Relaxed structures: amorphous Co57Ta18Fe14Y11

A learned potential made each cell by melting and quenching, and DFT then relaxed it at 0 K.

A cell of the glass, with its volume free (57 Co, 14 Fe, 18 Ta and 11 Y atoms), relaxed in r2SCAN:
100
Lattice="11.2556 0 0 0 11.2556 0 0 0 11.2556" pbc="T T T"
Ta 5.091 0.102 0.001
Co 0.754 3.748 0.106
Y 7.256 4.766 0.053
Co 9.451 0.82 0.289
Co 8.444 7.208 0.321
Co 0.453 9.659 0.307
Co 6.712 9.147 0.458
Y 3.634 5.341 0.588
Co 4.134 8.568 0.609
Ta 9.198 9.592 0.748
Co 5.79 2.521 0.997
Co 7.29 0.273 1.1
Co 0.865 5.762 1.07
Co 10.682 7.502 1.205
Y 2.968 2.216 1.296
Co 8.194 2.514 1.628
Ta 2.581 10.441 1.692
Ta 10.834 2.359 1.946
Co 9.555 4.769 1.981
Fe 0.068 11.219 2.043
Ta 1.93 7.806 2.103
Co 5.203 10.244 2.172
Y 6.024 7.269 2.308
Co 8.74 7.728 2.746
Fe 9.011 0.468 2.819
Fe 7.518 9.825 2.829
Co 6.905 3.977 2.974
Co 4.739 3.264 3.074
Ta 6.345 1.278 3.249
Ta 10.799 9.136 3.276
Y 1.308 4.471 3.388
Co 10.683 6.426 3.36
Fe 1.564 1.196 3.496
Fe 3.771 8.942 3.645
Co 3.873 0.497 3.678
Ta 9.13 3.082 4.07
Co 1.668 10.14 4.189
Ta 8.189 5.713 4.357
Co 5.862 10.057 4.418
Y 4.313 5.572 4.477
Ta 10.601 0.516 4.76
Co 7.077 7.983 4.75
Fe 8.753 9.698 4.841
Ta 3.264 2.618 5.114
Co 0.258 2.776 5.187
Co 9.777 7.56 5.224
Fe 7.903 0.676 5.285
Y 1.65 7.463 5.293
Co 1.761 0.772 5.84
Fe 4.752 8.034 5.763
Co 5.626 0.827 5.898
Ta 3.79 10.565 5.884
Y 6.35 3.367 5.954
Co 1.966 4.671 6.076
Ta 10.767 5.063 6.143
Co 6.347 6.299 6.224
Fe 10.79 9.559 6.182
Ta 9.43 2.349 6.828
Co 8.487 4.727 6.778
Co 1.678 9.667 6.863
Co 8.341 7.103 7.009
Y 6.753 9.583 7.017
Co 9.1 11.073 7.245
Co 3.576 6.455 7.278
Co 4.005 1.753 7.373
Ta 1.23 2.706 7.45
Co 3.844 4.162 7.389
Co 10.954 7.449 7.421
Co 0.028 0.311 7.638
Co 3.856 8.966 7.798
Co 7.049 1.225 7.854
Fe 2.369 0.196 8.102
Co 5.579 7.327 8.208
Co 9.36 8.905 8.168
Co 1.857 7.795 8.267
Fe 6.756 5.379 8.457
Co 4.956 11.185 8.51
Co 10.364 3.823 8.644
Co 7.941 3.394 8.763
Fe 9.313 5.997 8.881
Co 0.571 9.549 8.947
Co 9.318 1.423 9.124
Y 1.268 5.421 9.116
Ta 5.416 2.814 9.3
Co 4.591 5.259 9.288
Co 2.91 3.331 9.524
Fe 7.677 7.927 9.506
Co 3.662 7.394 9.691
Co 5.43 9.215 9.702
Co 9.954 10.509 9.728
Ta 7.535 10.796 9.781
Co 3.405 1.175 9.945
Co 10.416 7.907 10.084
Ta 2.849 9.852 10.068
Y 0.692 1.13 10.363
Co 7.418 1.947 10.575
Co 5.786 7.055 10.651
Fe 9.668 3.158 10.856
Co 1.565 7.696 10.857
Co 10.217 5.518 11.021

A cell of the glass, with its volume free (57 Co, 14 Fe, 18 Ta and 11 Y atoms), relaxed in r2SCAN:
100
Lattice="11.2532 0 0 0 11.2532 0 0 0 11.2532" pbc="T T T"
Co 8.256 0.129 0.023
Ta 5.027 7.542 0.008
Co 6.596 9.607 0.124
Co 7.246 6.175 0.166
Co 0.51 3.891 0.449
Ta 9.605 2.507 0.517
Co 9.619 5.126 0.574
Y 9.084 8.356 0.61
Co 2.331 9.715 0.636
Fe 6.048 0.489 0.925
Y 1.134 0.967 1.075
Co 3.664 5.892 1.097
Co 7.507 3.987 1.277
Fe 5.505 2.589 1.758
Co 0.314 9.328 1.912
Fe 9.647 10.983 1.876
Co 7.813 1.662 2.022
Y 2.834 3.631 1.985
Co 3.782 0.878 2.096
Co 6.771 7.907 2.129
Ta 4.691 9.779 2.119
Co 8.29 6.132 2.24
Co 2.428 7.986 2.163
Ta 5.723 5.263 2.39
Co 7.384 10.361 2.354
Co 0.156 3.475 2.645
Y 11.054 6.299 2.776
Co 4.625 7.406 2.851
Co 10.31 1.611 2.996
Co 2.216 10.454 2.983
Ta 8.997 3.867 3.344
Co 5.91 0.703 3.428
Co 6.607 3.172 3.758
Co 11.22 10.888 3.827
Fe 2.091 1.534 4.046
Co 4.278 2.591 4.01
Y 9.135 9.028 4.027
Co 1.011 8.566 4.054
Y 2.853 5.92 4.198
Co 5.839 9.053 4.227
Co 3.404 8.921 4.308
Ta 8.315 1.026 4.353
Co 3.953 0.09 4.474
Co 0.729 4.262 4.656
Y 7.282 6.483 4.749
Co 5.154 4.337 5.383
Co 1.746 10.514 5.383
Fe 6.754 10.686 5.376
Co 0.327 6.695 5.479
Co 9.711 5.147 5.558
Co 4.764 7.46 5.573
Y 10.934 1.883 5.788
Fe 7.684 3.774 5.766
Ta 5.437 1.747 6.082
Ta 2.768 3.375 6.121
Fe 2.239 8.006 6.151
Co 9.516 7.574 6.275
Fe 0.024 9.23 6.312
Co 2.459 0.945 6.682
Co 7.969 1.641 6.683
Co 0.187 4.43 6.891
Co 3.518 6.032 6.929
Y 4.305 10.036 6.936
Fe 5.902 5.818 7.049
Ta 9.219 10.462 6.974
Co 7.054 8.559 7.061
Co 9.262 3.518 7.554
Fe 6.956 11.098 7.642
Ta 8.397 5.81 7.754
Co 0.176 0.392 7.947
Co 1.713 9.796 7.866
Ta 11.216 6.859 7.996
Co 1.306 2.586 8.074
Co 4.052 2.023 8.198
Co 4.34 4.292 8.222
Ta 6.623 3.282 8.26
Fe 1.887 5.111 8.262
Co 4.816 7.533 8.27
Co 2.229 7.509 8.412
Co 9.279 8.365 8.487
Ta 9.037 1.445 9.038
Co 5.69 9.428 9.202
Co 6.154 5.743 9.29
Ta 2.53 0.48 9.354
Ta 10.751 4.199 9.447
Co 8.063 10.068 9.401
Ta 5.734 0.724 9.501
Fe 7.257 7.727 9.51
Co 3.646 5.991 9.689
Fe 3.224 9.002 9.735
Co 9.568 6.441 9.918
Y 11.1 9.983 9.943
Co 0.118 1.82 10.025
Ta 2.402 3.476 10.131
Fe 8.103 4.283 10.089
Co 7.079 2.28 10.89
Ta 5.263 4.265 10.938
Y 1.262 6.678 10.986
Co 4.276 10.6 11.001
Co 4.158 1.921 11.111

A cell of the glass, with its volume free (57 Co, 14 Fe, 18 Ta and 11 Y atoms), relaxed in r2SCAN:
100
Lattice="11.2362 0 0 0 11.2362 0 0 0 11.2362" pbc="T T T"
Y 1.735 10.245 0.13
Fe 8.315 2.568 0.33
Co 1.285 3.786 0.295
Ta 3.525 5.301 0.478
Co 1.841 7.173 0.485
Co 11.054 1.5 0.598
Co 10.868 8.016 0.728
Y 3.261 1.974 0.888
Co 9.022 0.369 1.054
Co 5.499 3.681 1.105
Co 10.175 3.833 1.358
Y 8.099 8.973 1.427
Co 9.241 6.283 1.57
Y 4.538 8.433 1.729
Co 10.769 10.325 1.99
Y 6.33 0.849 2.128
Ta 7.761 4.226 2.321
Ta 0.557 5.653 2.293
Co 3.578 10.839 2.253
Co 1.432 8.555 2.378
Fe 5.218 5.586 2.491
Co 9.28 1.964 2.649
Co 2.93 4.133 2.626
Ta 0.816 2.697 2.706
Co 1.466 0.066 2.913
Fe 10.323 8.055 3.022
Fe 2.873 6.555 3.085
Fe 7.298 6.839 3.082
Fe 5.407 3.329 3.384
Co 10.223 3.654 3.983
Co 4.888 10.49 4.05
Co 6.576 9.051 4.084
Y 8.83 10.846 4.05
Co 11.095 1.024 4.347
Co 5.085 7.141 4.283
Co 0.268 9.701 4.315
Co 7.506 2.546 4.378
Ta 9.563 5.934 4.444
Co 0.923 7.275 4.413
Ta 2.886 9.148 4.415
Y 3.381 1.733 4.544
Co 6.61 5.102 4.53
Co 4.071 4.833 4.61
Co 8.632 8.282 4.629
Ta 1.51 4.664 4.935
Co 3.019 6.885 5.479
Fe 9.399 2.15 5.616
Fe 1.531 11.149 5.686
Ta 6.246 0.401 5.762
Co 5.673 3.167 5.752
Fe 7.124 7.042 5.83
Fe 10.489 8.259 5.895
Fe 0.669 2.361 6.04
Co 5.202 8.72 6.022
Fe 10.459 4.357 6.242
Co 1.464 8.763 6.445
Co 3.761 10.78 6.393
Ta 7.939 4.437 6.571
Co 0.283 6.346 6.569
Co 7.457 9.311 6.588
Co 3.4 3.696 6.683
Ta 5.134 5.787 6.722
Y 10.243 10.908 7.033
Co 7.611 2.03 7.251
Co 2.39 1.542 7.368
Co 4.778 1.598 7.391
Co 8.939 7.228 7.379
Co 3.47 8.399 7.517
Ta 2.449 6.023 7.674
Co 10.042 2.662 7.863
Co 1.073 3.89 7.864
Co 7.454 11.144 8.039
Co 5.845 3.752 8.063
Co 6.018 7.747 8.211
Fe 2.041 10.411 8.188
Ta 5.192 10.138 8.358
Ta 10.064 5.254 8.63
Co 7.351 5.802 8.623
Y 0.326 8.051 9.035
Co 8.192 3.478 9.107
Ta 8.102 9.005 9.14
Ta 3.4 3.44 9.158
Co 4.616 5.637 9.247
Co 3.473 0.648 9.38
Co 0.059 10.86 9.429
Ta 1.041 1.781 9.483
Ta 9.184 1.009 9.657
Ta 3.681 7.784 9.843
Y 6.03 1.671 9.902
Co 1.941 5.516 9.877
Co 10.445 3.335 10.264
Co 6.292 4.224 10.343
Co 9.275 7.141 10.33
Co 5.835 9.13 10.484
Co 9.918 9.871 10.837
Co 7.378 10.832 10.791
Co 8.641 4.865 10.95
Fe 11.059 5.675 11.052
Y 6.538 6.614 11.167
Co 4.502 10.784 11.182
